Relaxed structures: amorphous C58H32Si10 at 2.470 g/cm³

A learned potential made each cell by melting and quenching, and DFT then relaxed it at 0 K.

A cell of the glass, at a fixed density (C76H42Si13), relaxed in r2SCAN+rVV10:
131
Lattice="9.6103 0 0 0 9.6103 0 0 0 9.6103" pbc="T T T"
H 8.652 8.501 0.085
Si 5.899 6.109 0.244
H 0.286 6.736 0.229
Si 7.234 4.327 0.316
C 3.066 5.432 0.307
Si 7.632 2.032 0.435
C 1.265 7.145 0.563
H 3.265 8.025 0.649
C 3.92 4.392 0.764
C 3.658 9.005 0.844
H 4.807 1.734 0.889
Si 6.709 9.507 0.948
C 1.347 0.618 1.053
C 2.083 6.018 1.076
C 0.051 3.835 1.358
H 8.816 5.836 1.416
H 4.129 6.87 1.354
H 1.006 7.836 1.37
C 5.159 7.182 1.486
C 2.634 0.122 1.638
C 9.117 2.347 1.57
H 2.061 3.43 1.624
C 8.496 4.813 1.639
C 4.961 8.757 1.611
C 0.676 1.509 1.844
H 8.598 8.243 1.911
H 3.129 1.027 2.02
C 1.324 3.966 2.221
C 4.085 4.053 2.192
C 7.741 8.802 2.265
H 3.739 3.019 2.422
C 1.906 5.371 2.424
C 5.539 4.069 2.514
H 2.41 9.133 2.519
Si 6.409 2.473 2.744
C 8.275 2.271 2.825
C 6.269 5.159 2.813
C 5.574 6.489 2.848
H 8.077 9.594 2.927
C 7.763 4.827 3.029
C 3.332 5.044 3.049
C 1.143 1.735 3.17
C 4.975 9.1 3.178
C 1.171 6.286 3.336
C 4.115 6.293 3.284
H 2.08 1.262 3.377
H 0.093 6.32 3.351
Si 6.525 8.053 3.355
C 1.212 3.209 3.517
C 7.835 3.432 3.629
Si 4.85 1.235 3.721
H 8.21 5.56 3.714
H 9.331 8.208 3.678
C 3.372 7.283 3.757
C 1.934 7.3 3.865
H 0.316 3.579 3.998
Si 9.419 1.087 4.235
H 3.068 2.468 4.24
C 4.004 8.482 4.313
C 2.332 3.232 4.51
C 3.11 4.521 4.465
C 1.535 8.483 4.493
C 0.096 8.821 4.493
H 2.787 0.682 4.831
H 5.456 7.135 4.84
H 5.274 4.836 4.898
H 2.527 5.313 4.946
C 7.3 8.147 4.973
C 2.766 9.203 4.997
Si 7.833 2.563 5.232
C 4.366 4.338 5.206
H 0.975 4.774 5.255
H 7.315 7.105 5.336
C 4.977 7.957 5.366
C 8.552 8.767 5.54
H 8.254 0.208 5.684
Si 6.013 1.11 5.66
H 7.39 5.269 5.748
H 9.5 6.104 5.651
H 3.781 6.323 5.835
C 6.197 8.823 5.8
C 1.84 2.978 5.955
H 9.443 3.762 5.972
C 0.869 4.121 6.114
C 4.363 3.564 6.28
H 1.135 6.995 6.43
C 4.279 7.134 6.368
Si 0.673 1.474 6.463
C 2.614 8.944 6.482
H 6.03 6.006 6.575
C 0.295 6.335 6.65
C 3.106 2.89 6.797
Si 7.286 4.176 6.758
H 3.338 1.827 6.889
C 8.37 8.309 6.975
C 3.244 7.862 7.073
C 6.785 8.546 7.129
C 1.609 0.021 7.185
C 5.566 3.43 7.156
C 5.332 6.516 7.234
C 0.822 5.026 7.295
C 5.943 1.94 7.372
C 8.85 7.013 7.384
H 1.842 5.187 7.647
Si 7.946 1.552 7.772
H 2.893 3.223 7.814
H 4.252 0.707 7.876
C 6.034 7.625 7.949
C 7.776 9.292 7.941
C 2.795 7.218 8.236
C 5.042 4.152 8.328
C 4.781 5.627 8.291
C 8.087 6.345 8.261
C 5.056 1.238 8.395
C 9.604 4.519 8.445
C 8.153 4.843 8.353
H 5.252 8.174 8.5
C 1.338 9.1 8.491
C 3.455 6.056 8.711
H 5.629 0.413 8.83
H 0.252 1.245 9.007
C 7.093 7.173 8.953
C 1.769 7.832 8.95
C 7.656 8.57 9.262
C 0.867 0.435 9.391
C 4.524 3.538 9.407
H 1.614 3.727 9.441
C 4.428 2.068 9.523
C 0.566 3.986 9.538
H 3.806 9.442 9.477
H 3.354 1.841 9.556

A cell of the glass, at a fixed density (C76H42Si13), relaxed in r2SCAN+rVV10:
131
Lattice="9.6103 0 0 0 9.6103 0 0 0 9.6103" pbc="T T T"
H 4.911 5.026 0.198
C 9.394 5.933 0.2
H 6.478 6.39 0.296
H 1.96 8.08 0.348
C 3.006 0.664 0.392
C 1.65 4.665 0.422
C 9.56 8.761 0.352
H 9.511 2.472 0.474
C 2.357 3.359 0.476
H 3.547 9.338 0.484
C 6.638 8.47 0.686
H 7.462 1.986 0.803
C 7.503 3.09 0.785
Si 3.957 5.928 0.818
C 9.034 3.383 0.856
H 4.832 3.377 0.983
C 6.438 7.073 1.145
C 0.409 6.526 1.232
C 5.635 1.021 1.312
C 1.985 2.509 1.455
C 9.51 7.899 1.526
C 6.284 9.477 1.616
H 7.318 6.79 1.745
C 2.626 1.236 1.754
C 1.461 5.506 1.765
H 3.992 8.614 1.803
C 5.179 6.811 1.939
H 8.711 0.789 1.966
C 5.247 3.358 1.984
C 6.725 3.593 1.96
H 1.896 0.563 2.225
C 9.47 3.376 2.283
C 2.851 5.782 2.27
C 5.103 1.89 2.445
C 1.138 2.94 2.51
H 0.909 5.016 2.545
H 2.153 7.773 2.625
C 4.298 7.894 2.556
C 9.198 8.448 2.73
C 8.77 0.281 2.923
C 3.653 1.629 2.897
H 7.014 8.119 2.946
C 7.362 4.234 3.009
C 2.978 7.14 2.976
C 6.439 9.045 3.006
Si 4.108 4.483 3.062
C 5.459 5.889 3.233
C 8.716 3.85 3.346
H 9.544 0.792 3.506
H 3.604 0.783 3.57
C 6.8 5.356 3.63
C 5.1 8.61 3.627
C 7.45 0.353 3.7
C 1.785 3.152 3.709
C 3.244 2.871 3.783
H 0.327 6.761 3.755
Si 6.235 1.75 4.026
C 9.28 7.615 3.964
H 4.544 9.376 4.136
H 1.733 6.243 4.409
C 2.639 6.849 4.45
Si 7.773 6.639 4.576
H 6.087 3.268 4.681
C 9.281 3.899 4.655
Si 5.611 7.214 4.671
H 7.645 9.507 4.661
C 1.062 3.69 4.765
H 0.162 1.921 5.149
C 0.127 8.446 5.119
C 1.439 8.994 5.191
Si 3.962 5.83 5.279
C 2.499 8.064 5.252
Si 3.371 2.729 5.708
C 1.645 0.623 5.767
Si 5.536 4.356 5.793
H 0.714 5.651 5.759
H 8.063 1.05 5.907
H 7.903 2.889 5.883
C 8.489 3.823 5.921
H 6.417 9.051 5.935
C 2.946 1.014 6.018
Si 5.662 0.685 6.123
C 0.499 1.479 6.08
C 1.75 3.594 6.072
C 8.923 8.836 6.247
C 3.928 0.094 6.29
C 3.453 8.344 6.28
C 8.431 6.521 6.365
C 8.887 0.675 6.529
H 1.876 4.543 6.558
C 0.287 6.177 6.596
Si 7.397 5.072 6.708
H 0.888 7.063 6.773
H 5.932 6.763 6.886
C 8.195 7.874 6.899
C 0.99 2.618 6.989
C 4.691 3.204 7.018
C 3.508 6.014 7.047
C 3.696 7.39 7.262
H 0.439 5.573 7.498
H 1.684 2.237 7.728
C 6.003 7.428 7.738
Si 9.198 3.613 7.841
Si 6.079 2.147 8.048
C 3.255 5.103 8.038
C 7.202 8.025 7.967
H 2.162 0.45 8.07
C 3.742 3.762 8.056
H 3.766 1.215 8.17
Si 8.428 1.316 8.182
C 4.684 7.763 8.295
C 7.528 4.517 8.393
H 1.164 8.111 8.391
H 4.605 8.821 8.536
H 1.95 6.49 8.888
H 5.417 0.254 9.093
C 1.827 0.394 9.1
C 3.336 2.966 9.112
C 6.739 3.541 9.103
H 7.724 5.336 9.055
H 1.063 1.163 9.228
C 3.851 1.578 9.195
C 2.513 5.62 9.179
H 8.694 6.524 9.236
C 7.36 8.766 9.168
H 4.451 7.279 9.271
C 1.274 8.658 9.336
H 5.783 3.982 9.381
C 8.605 9.541 9.35
C 5.295 1.257 9.49
C 0.198 4.511 9.526

A cell of the glass, at a fixed density (C76H42Si13), relaxed in r2SCAN+rVV10:
131
Lattice="9.6103 0 0 0 9.6103 0 0 0 9.6103" pbc="T T T"
C 8.652 7.335 0.011
Si 0.011 5.752 0.092
H 5.174 8.616 0.219
C 6.843 5.209 0.284
C 8.786 0.067 0.488
H 6.096 4.438 0.468
C 3.428 1.347 0.582
H 0.755 4.062 0.553
C 3.332 2.844 0.739
C 9.441 8.387 0.68
H 4.48 1.162 0.846
Si 2.539 6.064 0.805
H 2.25 9.227 0.851
H 3.992 6.242 0.986
C 7.62 7.221 1.14
C 7.488 0.041 1.16
Si 9.6 1.576 1.236
C 7.901 2.503 1.313
H 4.143 3.155 1.408
C 2.617 0.455 1.47
C 6.982 1.261 1.514
Si 1.979 3.882 1.495
C 7.168 5.872 1.631
C 7.016 8.374 1.638
C 0.636 8.05 1.713
H 5.131 6.34 1.815
C 1.096 6.671 1.84
H 9.075 4.801 1.874
H 3.804 7.739 2.034
C 1.348 0.842 2.233
C 5.842 1.226 2.351
C 7.518 3.485 2.432
C 8.125 4.909 2.387
C 5.916 6.034 2.517
C 6.027 3.577 2.637
C 6.118 8.395 2.72
Si 3.551 9.021 2.691
C 0.891 9.064 2.798
C 5.328 2.381 2.91
C 5.449 4.734 3.023
C 5.408 9.594 2.983
C 1.306 3.266 3.105
H 2.109 5.407 3.165
C 1.426 1.861 3.32
C 1.351 6.191 3.275
H 8.5 8.423 3.43
H 8.724 0.53 3.507
H 8.986 2.444 3.637
H 8.273 6.594 3.65
C 5.952 7.178 3.554
C 7.957 2.759 3.731
C 8.452 5.525 3.741
H 3.161 6.943 3.725
C 9.225 9.191 3.678
H 7.378 1.843 3.831
C 2.039 8.674 3.768
C 4.322 2.329 3.885
H 5.339 0.148 4.063
C 4.529 4.666 4.091
H 6.894 7.121 4.091
C 2.173 7.187 4.087
H 3.89 1.385 4.165
C 0.824 4.036 4.22
C 0.313 5.461 4.156
C 1.513 1.342 4.591
C 4.063 3.44 4.625
C 4.883 7.034 4.655
C 7.69 4.881 4.85
C 7.722 3.555 4.935
C 4.396 5.757 4.91
C 1.605 9.516 4.945
C 0.104 9.047 5.096
H 0.138 7.96 5.251
C 0.921 3.46 5.465
C 4.401 8.028 5.534
C 1.623 2.274 5.586
C 2.203 6.901 5.591
H 7.291 5.446 5.665
H 7.015 7.92 5.688
C 6.628 8.918 5.816
C 5.248 9.104 5.851
C 7.494 0.344 6.02
Si 0.513 6.275 6.001
C 3.684 3.417 6.088
C 6.924 1.611 6.214
C 7.697 2.841 6.23
C 3.071 7.964 6.246
C 2.387 9.351 6.226
C 8.936 0.031 6.261
C 4.713 0.716 6.259
H 9.448 0.984 6.443
C 5.566 1.783 6.368
H 8.739 2.576 6.437
C 2.701 2.251 6.549
H 5.693 3.865 6.513
Si 3.485 5.416 6.466
H 7.626 6.513 6.571
C 3.331 0.854 6.705
C 5.001 3.085 6.802
H 7.411 3.529 7.02
H 1.606 9.371 6.996
Si 0.44 4.328 7.057
C 8.48 6.485 7.238
H 5.317 6.89 7.153
H 5.802 5.278 7.495
C 4.949 5.951 7.558
C 9.045 8.953 7.678
H 0.469 8.639 7.845
C 8.633 5.122 7.927
Si 2.023 3.052 8.056
C 8.253 7.697 8.143
H 7.189 7.938 8.125
H 5.4 8.36 8.119
Si 1.808 5.867 8.209
C 4.873 3.012 8.333
Si 2.616 7.887 8.265
H 7.703 0.795 8.371
Si 3.586 0.337 8.587
C 8.719 0.466 8.605
H 4.699 6.117 8.605
H 5.133 2.001 8.658
Si 0.05 2.111 8.703
H 5.665 3.624 8.748
H 7.288 2.705 8.822
H 6.079 0.188 8.878
C 5.224 9.123 8.862
C 3.583 3.473 8.999
H 3.664 4.554 9.094
C 8.107 4.621 9.267
H 6.392 5.954 9.253
C 8.114 3.096 9.424

A cell of the glass, at a fixed density (C73H40Si13), relaxed in r2SCAN+rVV10:
126
Lattice="9.5171 0 0 0 9.5171 0 0 0 9.5171" pbc="T T T"
H 1.11 3.978 0.005
C 3.45 8.852 0.134
C 5.942 9.354 0.109
C 4.373 4.673 0.174
C 2.397 6.383 0.196
H 7.745 0.847 0.363
H 9.311 5.47 0.469
C 6.965 3.916 0.573
C 7.612 7.688 0.699
H 0.997 7.947 0.688
H 4.075 1.464 0.777
C 8.952 2.521 0.809
C 6.393 8.295 0.947
C 3.897 2.503 0.977
C 3.215 5.315 1.03
C 5.588 4.317 1.083
H 2.486 4.511 1.128
C 1.27 6.981 1.103
C 1.317 1.023 1.207
C 9.492 6.109 1.33
C 7.827 3.229 1.38
H 2.934 2.546 1.457
C 8.169 6.793 1.626
C 3.388 9.143 1.623
C 0.302 1.867 1.688
H 5.822 2.298 1.708
H 8.325 9.471 1.674
C 5.033 3.042 1.804
H 5.759 5.173 1.754
C 2.297 0.408 2.079
H 1.693 7.196 2.077
C 5.705 8.143 2.139
H 0.165 5.435 2.162
H 2.254 3.34 2.519
C 3.48 5.728 2.501
C 4.492 8.878 2.466
H 3.503 6.821 2.57
H 0.807 8.691 2.733
H 0.734 4.047 2.901
C 7.497 6.659 2.852
Si 8.343 0.256 3.098
C 9.463 1.848 3.107
Si 7.879 2.954 3.216
C 6.379 7.478 3.162
H 3.165 1.818 3.314
C 1.754 3.916 3.287
C 2.389 0.959 3.424
C 2.41 5.221 3.447
H 9.289 7.461 3.398
C 0.131 8.462 3.559
Si 4.712 2.968 3.678
Si 4.863 5.262 3.784
C 4.547 9.273 3.848
Si 6.274 1.22 3.867
Si 7.318 5.131 3.907
C 1.161 1.661 4.061
C 3.191 0.08 4.402
C 1.633 3.064 4.544
C 2.03 5.973 4.518
C 2.423 8.332 4.705
C 2.929 7.077 4.802
Si 5.511 7.993 4.788
C 0.931 8.428 4.865
C 4.33 6.597 5.061
H 7.525 7.785 5.144
C 0.759 5.941 5.183
H 3.299 0.64 5.334
C 0.547 3.537 5.404
C 9.447 4.843 5.356
Si 0.445 0.607 5.467
Si 7.707 1.11 5.595
Si 3.276 2.89 5.702
C 7.996 4.942 5.694
C 0.447 7.266 5.703
H 5.466 4.528 5.795
C 7.34 3.668 6.004
C 5.971 3.613 6.074
H 4.331 6.173 6.071
H 3.185 4.27 6.249
C 5.107 2.567 6.441
C 0.078 2.703 6.373
Si 8.3 7.444 6.366
H 6.471 6.128 6.586
C 8.155 2.66 6.67
H 1.105 7.448 6.67
Si 6.379 9.182 6.704
C 7.525 5.861 6.804
C 0.897 1.6 6.989
C 2.419 1.783 6.975
C 5.498 1.623 7.443
C 3.119 0.567 7.521
Si 2.433 8.293 7.514
H 8.456 0.008 7.612
H 2.281 5.845 7.585
H 3.781 5.138 7.716
C 7.897 8.596 7.71
H 2.595 2.486 7.784
H 1.513 3.799 7.812
H 5.136 7.398 7.823
C 4.499 0.688 7.937
H 5.462 4.988 7.913
C 7.795 2.719 8.143
C 7.425 5.312 8.175
H 0.009 4.496 8.273
H 0.876 6.522 8.288
C 0.49 1.503 8.433
C 6.638 1.768 8.351
C 4.589 5.396 8.39
H 4.489 2.974 8.483
C 1.052 4.441 8.543
C 1.665 5.794 8.482
C 7.385 4.074 8.69
C 4.685 6.843 8.657
C 2.39 0.069 8.825
H 8.968 7.095 8.795
H 2.863 3.456 8.904
H 7.073 6.059 8.877
C 8.975 2.254 8.956
C 3.345 7.434 9.031
C 8.416 8.008 9.017
C 4.7 9.455 9.095
C 1.389 0.898 9.337
C 6.827 0.853 9.326
C 3.861 3.334 9.277
H 9.187 8.724 9.327
H 5.374 6.94 9.492

A cell of the glass, at a fixed density (C76H42Si13), relaxed in r2SCAN+rVV10:
131
Lattice="9.6103 0 0 0 9.6103 0 0 0 9.6103" pbc="T T T"
C 8.179 0.027 0.015
Si 7.742 6.188 0.073
H 4.521 0.83 0.233
C 6.831 2.071 0.328
C 9.194 5.025 0.338
Si 3.766 7.928 0.283
C 3.994 3.727 0.613
Si 5.574 5.68 0.577
H 3.04 5.555 0.67
C 1.883 2.622 0.999
C 5.42 3.808 0.986
H 8.938 2.394 1.137
Si 1.608 7.464 1.071
C 3.267 2.799 1.274
C 8.462 0.321 1.529
C 4.72 6.997 1.496
C 9.389 1.515 1.571
C 6.474 1.727 1.583
C 9.6 4.861 1.742
C 1.157 1.659 1.751
H 0.531 3.902 1.78
Si 5.848 8.536 1.908
H 7.744 4.006 2.065
C 7.073 0.581 2.233
C 5.546 2.75 2.208
Si 9.565 8.612 2.237
Si 7.558 6.446 2.345
C 4.11 2.15 2.35
C 8.334 4.767 2.557
Si 3.716 0.281 2.74
Si 1.322 5.865 2.681
C 1.831 1.002 2.92
H 4.123 4.585 2.964
Si 3.698 7.429 2.962
H 8.137 2.541 3.053
H 6.592 4.246 3.254
C 8.745 7.432 3.406
C 1.043 9.482 3.356
H 0.447 3.124 3.477
C 6.367 7.456 3.457
C 6.218 3.287 3.59
H 8.499 4.52 3.597
C 7.135 0.883 3.707
C 3.598 2.608 3.693
C 3.563 4.144 3.799
C 2.122 4.564 3.781
C 7.43 2.378 3.864
C 2.225 2.022 4.045
C 0.279 6.705 4.039
H 7.96 0.323 4.149
C 1.315 3.286 4.107
H 4.095 0.261 4.189
H 6.21 0.581 4.203
C 5.087 7.291 4.229
C 7.55 7.614 4.181
H 4.308 2.232 4.417
H 2.032 5.233 4.633
H 9.526 5.821 4.565
C 1.179 8.987 4.582
H 5.077 6.372 4.816
C 5.607 3.817 4.909
H 4.952 8.124 4.93
H 8.72 3.647 5.001
C 4.342 4.416 5.04
C 0.972 7.599 5.027
H 9.033 1.924 5.116
C 8.242 2.676 5.097
H 0.944 3.35 5.128
H 1.979 7.199 5.209
C 2.262 1.327 5.428
C 7.433 7.646 5.631
C 1.628 0.163 5.666
H 6.526 8.221 5.848
H 8.666 9.323 5.766
H 8.822 5.443 5.946
H 5.816 1.295 5.971
H 1.72 4.525 5.979
H 7.186 6.656 6.02
H 7.419 0.647 6.12
C 6.353 3.74 6.054
H 4.137 1.443 6.309
C 7.409 2.75 6.323
H 3.297 2.945 6.335
C 3.867 4.867 6.285
H 3.446 7.406 6.3
C 8.553 8.365 6.284
C 0.347 7.829 6.389
C 3.145 1.888 6.469
C 6.727 1.36 6.565
H 0.105 1.759 6.577
C 2.43 4.957 6.652
H 0.319 3.684 6.914
C 1.218 9.057 6.933
C 9.015 5.574 7.01
C 5.98 4.36 7.244
C 0.475 6.647 7.299
C 3.019 7.338 7.314
H 8.185 8.607 7.274
H 5.195 9.059 7.274
C 4.771 4.961 7.367
H 8.061 5.951 7.402
C 1.941 6.247 7.363
C 0.156 1.599 7.647
C 8.005 3.253 7.647
C 9.241 4.201 7.582
C 2.359 8.617 7.779
C 0.347 0.183 7.895
C 6.489 0.904 7.94
C 2.777 1.645 7.917
H 5.042 7.398 7.928
C 1.417 2.176 8.245
C 5.56 9.468 8.223
C 6.795 3.852 8.325
C 4.103 7.012 8.322
C 8.584 2.132 8.391
Si 2.031 4.719 8.418
C 2.975 0.244 8.501
H 3.489 2.258 8.482
H 1.845 8.175 8.645
C 4.442 5.591 8.664
C 9.362 9.119 8.89
C 7.544 1.238 8.953
C 0.286 4.26 8.974
Si 0.088 7.301 9.048
C 4.321 -0.001 9.171
H 8.985 2.551 9.284
C 1.268 3.088 9.297
H 2.322 0.324 9.384
Si 6.822 8.371 9.396
C 6.355 3.324 9.524
C 3.416 4.853 9.508
